Relaxed structures from a DFT study of Si on C's site near the interface of SiO2 on the polar faces of 4H-SiC

They can include metastable forms and reference structures, such as a clean host or a free molecule. Learned potentials proposed many of the starting structures, and made any amorphous part.

A periodic cell (C181H16O126Si241, charge +2), relaxed in HSE06:
564
Lattice="10.6704 11.089 0 -11.524 11.089 0 -0.8096 0.6209 25.9901" pbc="T T T"
C 4.063 4.628 0.494
C 3.633 15.732 0.493
C -7.93 7.629 0.628
C 3.169 7.612 0.583
C -6.588 12.72 0.649
C 4.513 12.751 0.598
C 0.967 5.296 0.717
C 6.175 6.843 0.658
C -4.943 6.868 0.701
C -2.827 9.032 0.701
C 8.271 9.029 0.696
C 5.307 9.817 0.744
C 2.318 10.562 0.72
C -3.556 12.133 0.734
C 7.536 12.136 0.73
C 0.544 16.391 0.725
C 1.887 2.379 0.765
C -1.085 3.05 0.794
C -1.918 6.065 0.799
C 0.155 8.278 0.751
C -5.792 9.819 0.785
C -8.78 10.562 0.765
C -0.668 11.201 0.764
C 10.423 11.202 0.771
C 1.463 13.473 0.759
C -1.506 14.139 0.796
C -4.486 14.97 0.775
C 6.606 14.988 0.772
C -2.335 17.153 0.808
C -0.245 19.379 0.81
Si 2.752 5.844 1.146
Si 4.894 8.063 1.244
Si 1.868 8.805 1.245
Si -7.895 13.981 1.228
Si 3.204 14.001 1.213
Si 2.325 16.948 1.164
Si -3.246 7.323 1.341
Si -6.223 8.09 1.329
Si -4.063 10.327 1.268
Si 7.033 10.327 1.255
Si 4.043 11.077 1.277
Si -4.925 13.258 1.348
Si 6.169 13.275 1.331
Si -5.783 16.209 1.271
Si 5.308 16.226 1.284
Si -3.668 18.406 1.333
Si 1.468 19.91 1.344
Si 0.605 3.575 1.383
Si -2.361 4.32 1.384
Si -0.232 6.58 1.419
Si -1.12 9.498 1.359
Si -7.064 11.043 1.362
Si -10.066 11.748 1.383
Si 1.038 11.75 1.363
Si 0.182 14.67 1.385
Si -2.783 15.405 1.388
Si -0.651 17.674 1.437
Si -1.545 20.589 1.373
Si -1.887 12.453 1.496
Si 9.205 12.453 1.498
C 2.75 5.835 3.119
C 4.9 8.033 3.121
C 1.866 8.783 3.131
C 4.046 11.088 3.143
C 3.197 14.004 3.149
C 2.323 16.941 3.121
C -3.219 7.321 3.229
C -6.219 8.077 3.216
C -4.058 10.311 3.191
C 7.023 10.312 3.188
C -7.061 11.035 3.243
C -4.925 13.233 3.236
C 6.166 13.254 3.224
C -7.903 13.982 3.161
C -5.793 16.189 3.182
C 5.301 16.211 3.189
C -3.655 18.404 3.228
C 1.476 19.897 3.233
C 0.617 3.604 3.264
C -2.363 4.36 3.259
C -0.224 6.568 3.279
C -1.091 9.518 3.253
C -10.058 11.755 3.263
C 1.053 11.755 3.257
C -1.915 12.474 3.334
C 9.17 12.475 3.335
C 0.196 14.698 3.266
C -2.787 15.442 3.264
C -0.651 17.661 3.292
C -1.532 20.609 3.259
Si 3.609 9.318 3.53
Si 2.34 4.112 3.815
Si -3.661 5.599 3.846
Si 4.452 6.324 3.789
Si 1.493 7.064 3.814
Si -4.506 8.573 3.829
Si 6.578 8.569 3.796
Si 0.632 10.019 3.837
Si 5.742 11.537 3.833
Si 2.768 12.291 3.828
Si -6.213 14.462 3.833
Si 4.884 14.492 3.832
Si 1.916 15.229 3.813
Si -4.088 16.676 3.842
Si 4.02 17.438 3.818
Si 1.068 18.167 3.847
Si 0.207 1.889 3.919
Si -0.655 4.837 3.88
Si -1.517 7.801 3.874
Si -7.493 9.308 3.863
Si -2.367 10.749 3.888
Si 8.719 10.749 3.894
Si -5.351 11.512 3.857
Si -8.341 12.261 3.854
Si -0.211 12.984 3.915
Si -3.223 13.717 3.886
Si 7.871 13.727 3.88
Si -1.078 15.932 3.888
Si -1.948 18.893 3.878
Si 0.187 21.114 3.878
C 2.338 4.098 5.73
C -3.653 5.602 5.741
C 4.458 6.253 5.715
C 1.471 7.014 5.733
C -4.504 8.565 5.731
C 6.542 8.574 5.72
Si 3.635 9.357 5.706
C 5.777 11.568 5.743
C 2.747 12.357 5.749
C -6.208 14.429 5.738
C 4.889 14.495 5.738
C 1.907 15.253 5.728
C -4.09 16.672 5.741
C 4.023 17.444 5.724
C 1.056 18.176 5.743
C 0.194 1.886 5.793
C -2.789 2.646 5.764
C -0.661 4.83 5.762
C -1.506 7.801 5.765
C -7.494 9.304 5.758
C 0.674 10.022 5.757
C 8.706 10.748 5.777
C -2.357 10.752 5.773
C -5.346 11.492 5.751
C -8.342 12.249 5.757
C -0.218 12.982 5.793
C -3.224 13.712 5.768
C -1.084 15.936 5.768
C -1.956 18.898 5.764
C 0.183 21.117 5.772
Si 0.634 3.608 6.382
Si -2.376 4.364 6.373
Si -5.369 5.132 6.36
Si 2.755 5.789 6.393
Si -0.261 6.533 6.378
Si -3.242 7.327 6.362
Si -6.216 8.072 6.37
Si -1.114 9.514 6.412
Si -4.081 10.267 6.398
Si 6.999 10.296 6.405
Si -7.06 11.018 6.391
Si -10.046 11.749 6.404
Si 1.075 11.78 6.412
Si -1.937 12.485 6.387
Si 9.146 12.482 6.385
Si -4.929 13.202 6.379
Si 6.181 13.28 6.379
Si -7.912 13.957 6.388
Si 3.18 14.056 6.388
Si 0.218 14.724 6.38
Si -2.789 15.437 6.373
Si -5.776 16.124 6.366
Si 2.329 16.958 6.383
Si -0.645 17.664 6.371
Si -3.649 18.385 6.372
Si 1.475 19.893 6.389
Si -1.522 20.622 6.4
Si 5.023 7.799 6.518
Si 1.641 8.64 6.548
Si 4.088 11.312 6.516
C -2.365 4.36 8.248
C -5.369 5.123 8.243
C -3.231 7.336 8.236
C -2.793 15.444 8.248
C -5.796 16.188 8.248
C -0.641 17.673 8.242
C -3.671 18.419 8.24
C 0.643 3.623 8.257
C 2.758 5.829 8.284
C -0.212 6.577 8.251
C 4.896 8.035 8.337
C -6.209 8.069 8.263
C -9.193 8.801 8.277
C 1.895 8.781 8.35
C -1.076 9.533 8.286
C -4.078 10.279 8.285
C 7.005 10.281 8.288
C -7.061 11.02 8.285
C -10.048 11.757 8.291
C 1.06 11.762 8.293
C -1.942 12.478 8.256
C 9.145 12.478 8.255
C -4.94 13.207 8.259
C 6.155 13.23 8.264
C -7.91 13.966 8.284
C 3.19 13.995 8.291
C 0.221 14.721 8.256
C 2.331 16.943 8.278
C -1.519 20.623 8.28
C 4.046 11.075 8.366
Si -1.944 6.11 8.835
Si -4.525 14.93 8.845
Si 6.566 14.96 8.845
Si -2.354 17.198 8.83
Si -1.06 3.102 8.853
Si 1.048 5.33 8.925
Si -4.935 6.839 8.894
Si -7.909 7.575 8.92
Si -2.808 9.046 8.913
Si -5.789 9.785 8.925
Si 5.316 9.797 8.949
Si -8.766 10.523 8.918
Si 2.332 10.545 8.946
Si -11.764 11.266 8.911
Si -0.661 11.273 8.917
Si -3.645 12.004 8.922
Si 7.445 12.016 8.925
Si -6.639 12.733 8.946
Si -9.615 13.483 8.929
Si 1.489 13.504 8.934
Si -1.478 14.194 8.853
Si -7.489 15.677 8.931
Si 3.607 15.717 8.927
Si 0.629 16.44 8.914
Si -5.334 17.882 8.945
Si -0.229 19.393 8.903
Si -3.227 20.137 8.911
Si 3.185 7.529 8.965
Si 0.159 8.282 8.96
Si 4.466 12.79 8.999
C -1.045 3.091 10.709
C -1.934 6.12 10.677
C -1.468 14.182 10.709
C -4.539 14.932 10.689
C 6.557 14.942 10.69
C -2.361 17.209 10.672
C 1.051 5.339 10.826
C -4.929 6.835 10.785
C -7.903 7.572 10.82
C 3.192 7.56 10.846
C 0.186 8.289 10.822
C -2.8 9.046 10.799
C -5.786 9.786 10.824
C 5.307 9.782 10.839
C -8.769 10.525 10.802
C 2.328 10.523 10.819
C -11.768 11.274 10.797
C -0.665 11.274 10.801
C -3.642 12.011 10.826
C 7.447 12.013 10.83
C -9.616 13.497 10.83
C 1.485 13.502 10.834
C -7.485 15.694 10.83
C 3.612 15.707 10.828
C 0.626 16.434 10.818
C -5.351 17.908 10.815
C -0.234 19.385 10.788
C -3.232 20.133 10.799
C -6.643 12.738 10.869
C 4.457 12.759 10.903
Si -2.364 4.352 11.101
Si -2.79 15.442 11.098
Si -5.325 5.099 11.397
Si -0.262 6.55 11.419
Si -3.216 7.3 11.396
Si -9.201 8.802 11.421
Si 1.896 8.799 11.443
Si -1.09 9.549 11.414
Si -4.079 10.282 11.446
Si -10.053 11.762 11.41
Si 1.045 11.77 11.421
Si -5.751 16.168 11.409
Si -0.682 17.652 11.401
Si -3.633 18.387 11.406
Si -1.51 20.632 11.399
Si -1.51 1.424 11.461
Si 0.602 3.615 11.466
Si 2.763 5.833 11.475
Si -6.196 8.064 11.469
Si 4.904 8.058 11.489
Si 7.022 10.282 11.453
Si -7.076 10.997 11.485
Si 4.024 11.006 11.501
Si -1.937 12.517 11.462
Si -4.918 13.249 11.459
Si 6.185 13.263 11.474
Si -7.924 13.984 11.51
Si 3.173 14.005 11.523
Si 0.178 14.714 11.464
Si 2.338 16.94 11.46
C -2.356 4.336 12.821
C -2.785 15.427 12.818
C -5.278 5.083 13.271
C -0.286 6.528 13.309
C -3.195 7.268 13.284
C -9.22 8.797 13.29
C 1.877 8.795 13.306
C -1.082 9.56 13.272
C -4.077 10.28 13.328
C 7.02 10.28 13.334
C -10.048 11.766 13.262
C 1.05 11.769 13.27
C -5.706 16.165 13.278
C -0.712 17.621 13.297
C -3.62 18.356 13.291
C -1.508 20.646 13.263
C -1.514 1.451 13.431
C 0.563 3.623 13.411
C 2.784 5.855 13.369
C -6.178 8.056 13.404
C 4.92 8.054 13.417
C -7.078 10.979 13.402
C 4.019 10.982 13.413
C -1.94 12.542 13.431
C -4.902 13.265 13.385
C 6.198 13.27 13.396
C 0.137 14.717 13.409
C 2.357 16.951 13.359
C -7.942 14.008 13.465
C 3.154 14.017 13.473
Si -3.458 5.435 13.797
Si -1.33 15.882 13.847
Si -3.884 16.523 13.8
Si -2.739 2.881 13.885
Si -0.903 4.788 13.855
Si -6.542 6.3 13.926
Si 4.556 6.294 13.935
Si 1.421 7.069 13.909
Si -1.503 7.814 13.855
Si -10.479 10.046 13.884
Si 0.616 10.05 13.895
Si -2.371 10.777 13.937
Si 8.731 10.774 13.935
Si -3.168 13.97 13.878
Si 0.994 18.163 13.897
Si -1.925 18.904 13.853
Si 0.225 1.87 13.995
Si -4.434 8.527 13.963
Si 6.667 8.526 13.971
Si -7.543 9.214 14.036
Si 3.555 9.216 14.05
Si -5.356 11.517 13.971
Si 5.744 11.52 13.978
Si -8.364 12.232 13.965
Si 2.734 12.241 13.973
Si -0.202 12.965 13.999
Si -6.176 14.499 13.971
Si 4.923 14.509 13.972
Si 2.244 4.191 14.052
Si 1.816 15.292 14.05
C -2.376 4.407 15.138
C -2.802 15.494 15.134
H 0.83 18.235 15.343
H 1.259 7.14 15.355
O -6.304 6.165 15.55
O -1.56 7.947 15.48
O -10.431 10.214 15.525
O 0.666 10.22 15.534
O -1.98 19.035 15.479
O 0.429 1.657 15.65
O 4.797 6.157 15.557
O -4.106 8.562 15.588
O 6.997 8.561 15.595
O -7.777 8.936 15.647
O -2.366 10.514 15.562
O 8.738 10.511 15.561
O -5.463 11.53 15.583
O 5.629 11.529 15.589
O -8.574 12.112 15.59
O 2.523 12.119 15.597
O -6.013 14.715 15.596
O 5.087 14.727 15.596
O 1.982 4.484 15.66
O 3.321 8.935 15.659
O 0.001 12.752 15.654
O 1.55 15.582 15.658
Si -2.614 9.005 16.132
Si -3.031 20.092 16.134
H -2.393 4.448 16.223
Si -9.998 11.63 16.222
Si 1.099 11.638 16.228
H -2.819 15.534 16.219
Si -6.343 15.997 16.529
Si 4.752 16.01 16.526
H -0.696 1.783 17.09
Si 2.391 5.133 17.099
O 2.438 6.747 17.089
Si -8.026 8.246 17.112
Si 3.068 8.244 17.124
Si -5.307 11.838 17.15
H -1.124 12.872 17.1
Si 1.961 16.229 17.097
O 2.006 17.842 17.083
Si 5.789 11.839 17.154
O -4.073 12.86 17.32
O 7.021 12.865 17.315
O -7.655 15.654 17.402
O 3.441 15.662 17.398
O -4.838 5.286 17.66
O -2.353 8.949 17.696
O -6.638 12.555 17.742
O -5.262 16.362 17.661
O -2.772 20.036 17.698
O -6.568 8.186 17.788
O 4.524 8.191 17.803
O -9.88 11.493 17.819
O 1.221 11.497 17.824
O 4.457 12.552 17.75
O -1.083 1.554 17.943
O -5.038 10.405 17.864
O 6.064 10.406 17.866
O -1.509 12.639 17.953
O -9.019 9.102 18.058
O 2.066 9.096 18.063
O 1.496 4.584 18.326
O 1.069 15.681 18.327
Si -2.921 13.249 18.384
Si 8.176 13.253 18.377
O -2.39 3.786 18.498
O -2.816 14.871 18.503
Si -5.53 9.068 18.64
Si 5.571 9.072 18.645
O -2.156 6.483 18.706
O -2.586 17.569 18.708
Si -2.719 7.987 18.937
Si -9.626 10.318 18.936
Si 1.469 10.32 18.94
Si -3.141 19.075 18.94
O -4.328 8.071 19.043
O -4.751 19.161 19.043
Si -6.979 13.304 19.142
Si 4.119 13.311 19.146
Si -5.226 5.041 19.256
O -8.541 13.686 19.267
O 2.559 13.703 19.275
Si -5.654 16.125 19.258
O -6.056 14.574 19.421
O 5.051 14.577 19.413
Si -2.408 5.075 19.479
Si -2.836 16.162 19.483
Si 1.879 3.7 19.645
O -0.365 21.099 19.647
H -6.277 5.936 19.732
O 0.057 10.025 19.652
Si 1.453 14.805 19.65
H -6.702 17.027 19.727
O -3.357 12.555 19.779
O 7.741 12.557 19.771
O -6.25 9.551 19.986
O 4.86 9.562 19.994
O -3.879 5.229 20.133
O -4.309 16.314 20.136
O 0.525 2.999 20.186
O -8.597 10.659 20.16
O 2.503 10.655 20.161
O 0.103 14.098 20.192
O -2.06 8.596 20.264
O -6.571 12.248 20.283
O 4.52 12.257 20.293
O -2.483 19.68 20.269
O -1.312 4.85 20.637
O -1.742 15.941 20.642
Si -7.048 10.763 20.666
Si 4.05 10.768 20.67
Si -1.017 9.693 20.809
Si -1.438 20.78 20.809
O 2.435 4.646 20.868
O 2.003 15.758 20.871
Si -0.518 3.595 21.283
O -1.856 10.98 21.311
O 9.248 10.983 21.298
Si -2.852 12.258 21.276
Si 8.248 12.256 21.266
Si -0.943 14.691 21.289
O -1.562 2.462 21.733
O 1.049 6.688 21.738
O -1.983 13.552 21.736
O 0.619 17.8 21.753
O -0.244 9.012 22.061
O -0.672 20.116 22.073
Si 1.651 5.239 22.158
O -6.581 10.679 22.217
O 4.512 10.683 22.223
O -4.174 12.029 22.207
O 6.927 12.02 22.194
Si 1.22 16.35 22.164
O 0.41 4.215 22.481
O -0.017 15.319 22.485
Si 0.19 7.626 22.734
Si -0.235 18.736 22.756
Si 5.628 11.533 23.047
Si -5.475 11.528 23.054
O -1.125 6.786 23.208
O -1.552 17.889 23.22
O 2.53 5.497 23.496
O 2.096 16.621 23.502
O -6.298 12.655 23.84
O 4.816 12.68 23.816
O 1.15 7.907 24.015
O 0.713 19.02 24.046
O -2.271 4.46 24.119
O -2.697 15.557 24.125
O 3.95 8.187 24.25
O -7.405 14.784 24.229
O 3.67 14.809 24.181
O -1.332 2.036 24.334
O -6.017 6 24.315
O -7.165 8.187 24.279
O -4.419 8.25 24.294
O -8.709 10.124 24.347
O 2.377 10.111 24.311
O -2.389 10.383 24.349
O -4.936 10.656 24.294
O 6.166 10.661 24.29
O -11.096 11.246 24.349
O -0.005 11.256 24.317
O 2.21 12.672 24.337
O -1.761 13.131 24.332
O -6.446 17.073 24.285
O -4.835 19.341 24.263
O -2.81 21.471 24.348
O -8.901 12.677 24.381
Si -1.508 5.874 24.473
Si -1.932 16.971 24.481
Si -7.844 16.259 24.586
Si 3.247 16.281 24.586
Si 2.446 8.553 24.719
Si -7.444 13.289 24.75
Si 3.656 13.317 24.705
Si -5.78 7.522 24.821
Si 5.335 7.504 24.781
Si -8.661 8.568 24.765
Si -3.787 9.68 24.832
Si 7.315 9.679 24.823
Si -9.597 11.325 24.911
Si 1.499 11.327 24.863
Si -1.465 11.635 24.884
Si 9.634 11.631 24.895
Si -2.298 3.121 25.056
Si -2.726 14.216 25.058
O -0.103 5.66 25.301
O 7.025 13.229 25.349
O -0.529 16.755 25.308
O -2.544 6.761 25.36
O -4.07 13.23 25.352
O -2.969 17.856 25.37
H 4.494 10.455 25.641
H 0.994 3.006 25.661
H -4.842 4.515 25.668
H -0.729 8.838 25.651
H -6.631 10.453 25.683
H 0.565 14.103 25.655
H -5.262 15.574 25.67
H -1.072 19.953 25.705
